Relaxed structures: Cr4AgZnS8

One point defect at a time was put into Cr4AgZnS8: Cr-on-S antisite (next to 3 Cr and 1 Zn); Zn-on-Cr antisite; Ag-on-Cr antisite. The perfect cell has 28 atoms. Its lattice was held, and the atoms relaxed.

Cr4AgZnS8 (I-4m2), spin-polarized, relaxed in PBEsol:
{"group": "I-4m2", "cell": {"a": 7.02, "c": 9.928}, "sites": [["Ag", "2a", 0, 0, 0], ["Cr", "8i", 0, 0.252, 0.374], ["S", "8i", 0, 0.2297, 0.6147], ["S", "8i", 0, 0.278, 0.1391], ["Zn", "2d", 0, 0.5, 0.75]]}

A neutral Cr-on-S antisite (next to 3 Cr and 1 Zn) in Cr4AgZnS8 (I-4m2), 28-atom cell, spin-polarized, relaxed in PBEsol:
28
Lattice="4.9638 -4.9638 0 4.9638 4.9638 0 0 0 9.9276" pbc="T T T"
Ag 0.271 -0.271 0.026
S 3.791 -1.184 1.209
S 6.147 1.173 1.209
Cr 3.674 1.29 1.319
Cr 3.639 -3.639 1.409
Cr 6.196 -1.232 1.4
S 6.164 -3.556 1.569
S 8.519 -1.201 1.569
Zn 1.661 -1.661 1.91
S 6.312 -1.349 3.733
S 3.591 1.373 3.655
S 1.025 -1.025 3.938
Cr 1.314 1.296 3.907
Cr 3.668 3.65 3.907
Ag 4.918 0.046 5.1
S 1.201 1.07 6.233
S 3.894 3.763 6.233
Cr 1.343 -1.343 6.29
Cr 3.822 -3.822 6.433
S 3.675 -1.499 6.409
S 6.463 1.289 6.409
Zn 2.537 2.427 7.55
S 1.534 -1.534 8.558
Cr 3.827 -1.309 8.728
Cr 6.273 1.137 8.728
S 3.681 -3.681 8.8
S 6.181 -1.217 8.929
S 3.882 1.082 8.862

A neutral Zn-on-Cr antisite in Cr4AgZnS8 (I-4m2), 28-atom cell, spin-polarized, relaxed in PBEsol:
28
Lattice="4.9638 -4.9638 0 4.9638 4.9638 0 0 0 9.9276" pbc="T T T"
Ag 0.017 -0.017 0.009
S 3.836 -1.138 1.143
S 6.102 1.128 1.143
Cr 6.208 -1.244 1.245
Cr 3.713 1.251 1.238
S 6.349 -3.569 1.372
S 8.533 -1.385 1.372
Zn 2.473 -2.473 2.462
S 6.341 -1.377 3.57
S 3.58 1.384 3.575
Cr 6.2 -3.712 3.706
Cr 8.676 -1.236 3.706
S 1.113 -1.113 3.715
S 3.809 -3.809 3.83
Ag 4.957 0.007 4.974
S 6.087 -3.757 6.077
S 8.721 -1.124 6.077
Cr 3.719 -3.719 6.232
Zn 1.218 -1.218 6.169
S 3.66 -1.411 6.391
S 6.375 1.304 6.391
Zn 7.43 -2.467 7.429
S 3.598 -3.598 8.571
S 1.43 -1.43 8.668
Cr 3.719 -1.263 8.687
Cr 6.226 1.245 8.687
S 6.107 -1.144 8.807
S 3.826 1.138 8.775

A neutral Ag-on-Cr antisite in Cr4AgZnS8 (I-4m2), 28-atom cell, spin-polarized, relaxed in PBEsol:
28
Lattice="4.9638 -4.9638 0 4.9638 4.9638 0 0 0 9.9276" pbc="T T T"
Ag 0.007 -0.007 0.002
S 3.843 -1.134 1.149
S 6.098 1.121 1.149
Cr 3.71 1.254 1.24
Cr 6.211 -1.248 1.254
S 6.345 -3.566 1.365
S 8.529 -1.381 1.365
Zn 2.48 -2.48 2.448
S 6.336 -1.373 3.563
S 1.085 -1.085 3.633
S 3.576 1.388 3.572
Cr 6.204 -3.712 3.697
Cr 8.676 -1.24 3.697
S 3.804 -3.804 3.828
Ag 4.947 0.016 4.953
S 6.069 -3.701 6.053
S 8.665 -1.105 6.053
Cr 3.714 -3.714 6.225
Ag 1.245 -1.245 6.205
S 3.73 -1.424 6.409
S 6.387 1.234 6.409
Zn 7.428 -2.465 7.448
S 3.599 -3.599 8.561
Cr 3.719 -1.263 8.696
Cr 6.227 1.244 8.696
S 1.454 -1.454 8.756
S 6.108 -1.144 8.822
S 3.826 1.138 8.772
